Relaxed point defects in Ta4SiC2 (Cmcm)

Each is one defect in a periodic cell, named by the atoms that it adds and removes. Nearby atoms may have rearranged, and its site needn't be the most stable one. Unless it was free, the lattice is the bulk crystal's, which may come from another functional.

P in place of one Ta atom (C20PSi10Ta39), relaxed in r2SCAN:
70
Lattice="-8.2077 -5.1995 0 16.4155 0 0 0 0 11.0099" pbc="T T T"
Ta -4.92 -5.172 0.023
Ta 4.927 -5.172 0.023
Ta 8.211 -5.192 0.014
C 8.212 -1.356 0.606
C -1.645 -1.403 0.694
C 1.652 -1.403 0.694
C 4.913 -1.41 0.707
C 11.509 -1.409 0.706
Ta -3.248 -2.783 1.239
Ta 3.255 -2.783 1.239
Ta 0.004 -2.725 1.216
Ta 6.602 -2.727 1.233
Ta 9.823 -2.727 1.232
Si -1.397 -4.326 2.747
Si 1.395 -4.338 2.747
Si -4.911 -4.046 2.739
Si 4.918 -4.046 2.739
Si 8.212 -4.097 2.758
Ta 1.666 -0.748 2.757
Ta 4.892 -0.742 2.754
Ta 11.533 -0.743 2.755
Ta 14.756 -0.748 2.757
P 8.216 -1.326 2.864
Ta -3.25 -2.796 4.266
Ta 3.257 -2.797 4.265
Ta 6.556 -2.786 4.29
Ta 9.868 -2.786 4.291
Ta 0.004 -2.727 4.289
C -1.648 -1.415 4.815
C 1.655 -1.415 4.815
C 4.909 -1.423 4.799
C 8.212 -1.379 4.796
C 11.514 -1.422 4.8
Ta -4.919 -5.195 5.499
Ta 4.925 -5.194 5.499
Ta 0.004 -0.014 5.507
Ta 6.571 -0.019 5.587
Ta 9.851 -0.019 5.587
C -3.279 -3.765 6.182
C 0.004 -3.762 6.173
C 3.286 -3.765 6.182
C 6.549 -3.782 6.193
C 9.873 -3.783 6.193
Ta -1.642 -2.397 6.723
Ta 1.649 -2.397 6.722
Ta 4.918 -2.398 6.72
Ta 8.212 -2.429 6.705
Ta 11.504 -2.399 6.72
Si 6.579 -1.093 8.247
Si 9.843 -1.093 8.248
Ta -6.561 -4.392 8.262
Ta -3.278 -4.396 8.261
Ta 0.004 -4.368 8.253
Ta 3.285 -4.396 8.261
Ta 6.567 -4.391 8.262
Si 0.003 -1.089 8.253
Si 3.288 -1.093 8.256
Si 13.134 -1.094 8.256
Ta -1.644 -2.385 9.794
Ta 1.651 -2.385 9.795
Ta 4.927 -2.385 9.801
Ta 8.211 -2.432 9.77
Ta 11.495 -2.385 9.801
C -3.282 -3.752 10.334
C 3.289 -3.752 10.334
C 6.556 -3.759 10.343
C 9.867 -3.759 10.343
C 0.003 -3.745 10.328
Ta 6.586 -0.003 10.935
Ta 9.837 -0.003 10.935

P in place of one Si atom (C20PSi9Ta40), relaxed in r2SCAN:
70
Lattice="-8.2077 -5.1995 0 16.4155 0 0 0 0 11.0099" pbc="T T T"
Ta -4.922 -5.199 0.006
Ta 4.922 -5.199 0.006
Ta 6.562 -0.006 0.007
Ta 9.853 -0.006 0.007
C -1.633 -1.412 0.688
C 1.633 -1.412 0.688
C 4.931 -1.429 0.688
C 8.208 -1.432 0.698
C 11.485 -1.429 0.688
Ta -3.272 -2.775 1.217
Ta 0 -2.786 1.222
Ta 3.272 -2.775 1.217
Ta 6.582 -2.812 1.233
Ta 9.834 -2.812 1.233
Si -4.9 -4.091 2.752
Si -1.65 -4.087 2.752
Si 1.65 -4.087 2.752
Si 4.9 -4.091 2.752
P 8.208 -4.071 2.752
Ta 4.935 -0.809 2.752
Ta 8.208 -0.756 2.752
Ta 11.481 -0.809 2.752
Ta 1.62 -0.743 2.752
Ta 14.795 -0.743 2.752
Ta -3.272 -2.775 4.288
Ta 0 -2.786 4.283
Ta 3.272 -2.775 4.288
Ta 6.582 -2.812 4.272
Ta 9.834 -2.812 4.272
C -1.633 -1.412 4.816
C 1.633 -1.412 4.816
C 4.931 -1.429 4.817
C 8.208 -1.432 4.807
C 11.485 -1.429 4.817
Ta -4.922 -5.199 5.498
Ta 4.922 -5.199 5.498
Ta 6.562 -0.006 5.498
Ta 9.853 -0.006 5.498
Ta 0 -0.025 5.57
C -3.28 -3.778 6.185
C 0 -3.78 6.188
C 3.28 -3.778 6.185
C 6.569 -3.777 6.188
C 9.846 -3.777 6.188
Ta -1.639 -2.412 6.726
Ta 1.639 -2.412 6.726
Ta 4.927 -2.417 6.716
Ta 8.208 -2.406 6.721
Ta 11.488 -2.417 6.716
Ta -6.56 -4.407 8.257
Ta -3.284 -4.404 8.257
Ta 0 -4.415 8.257
Ta 3.284 -4.404 8.257
Ta 6.56 -4.407 8.257
Si 0 -1.099 8.257
Si 3.287 -1.109 8.257
Si 6.561 -1.108 8.257
Si 9.854 -1.108 8.257
Si 13.129 -1.109 8.257
Ta -1.639 -2.412 9.789
Ta 1.639 -2.412 9.789
Ta 4.927 -2.417 9.798
Ta 8.208 -2.406 9.794
Ta 11.488 -2.417 9.798
C -3.28 -3.778 10.33
C 0 -3.78 10.327
C 3.28 -3.778 10.33
C 6.569 -3.777 10.327
C 9.846 -3.777 10.327
Ta 0 -0.025 10.945

P in place of one C atom (C19PSi10Ta40), relaxed in r2SCAN:
70
Lattice="-8.2077 -5.1995 0 16.4155 0 0 0 0 11.0099" pbc="T T T"
Ta 0.004 -0.014 0.006
C -1.635 -1.427 0.686
C 1.643 -1.427 0.686
C 4.916 -1.412 0.681
C 11.506 -1.412 0.681
P 8.211 -1.322 0.725
Ta 6.474 -2.856 1.235
Ta 9.949 -2.856 1.236
Ta -3.288 -2.78 1.214
Ta 0.004 -2.789 1.199
Ta 3.295 -2.78 1.215
Si 8.211 -4.092 2.741
Ta 1.646 -0.795 2.75
Ta 14.777 -0.795 2.749
Si -4.9 -4.113 2.789
Si -1.662 -4.059 2.766
Si 1.669 -4.059 2.767
Si 4.907 -4.114 2.789
Ta 4.939 -0.795 2.768
Ta 11.484 -0.795 2.768
Ta 8.212 -0.704 2.963
Ta -3.283 -2.773 4.296
Ta 0.004 -2.8 4.297
Ta 3.29 -2.773 4.296
Ta 6.573 -2.796 4.296
Ta 9.849 -2.796 4.296
C -1.634 -1.422 4.818
C 1.641 -1.422 4.818
C 4.935 -1.422 4.83
C 11.488 -1.422 4.83
C 8.211 -1.439 4.913
Ta -4.923 -5.194 5.494
Ta 4.93 -5.195 5.494
Ta 0.004 -0.016 5.511
Ta 6.557 -0.003 5.562
Ta 9.866 -0.003 5.56
C -3.286 -3.768 6.18
C 0.004 -3.767 6.201
C 3.292 -3.768 6.181
C 6.571 -3.788 6.194
C 9.851 -3.788 6.194
Ta -1.645 -2.402 6.725
Ta 1.652 -2.402 6.725
Ta 4.938 -2.415 6.728
Ta 11.485 -2.415 6.728
Ta 8.211 -2.443 6.751
Ta -6.549 -4.444 8.25
Ta -3.29 -4.392 8.238
Ta 3.296 -4.392 8.238
Ta 6.556 -4.445 8.25
Si 0.004 -1.113 8.24
Si 3.304 -1.114 8.249
Si 6.564 -1.084 8.249
Si 9.858 -1.084 8.25
Si 13.119 -1.114 8.248
Ta 0.004 -4.388 8.261
Ta 8.211 -2.485 9.713
Ta -1.639 -2.38 9.776
Ta 1.646 -2.38 9.776
Ta 4.937 -2.42 9.774
Ta 11.486 -2.42 9.774
C 0.003 -3.752 10.313
C 6.566 -3.798 10.317
C 9.857 -3.798 10.317
C -3.314 -3.744 10.306
C 3.322 -3.744 10.306
Ta -1.786 -5.145 10.886
Ta 1.794 -5.144 10.889
Ta 3.278 -0.018 10.998
Ta 13.145 -0.017 10.998
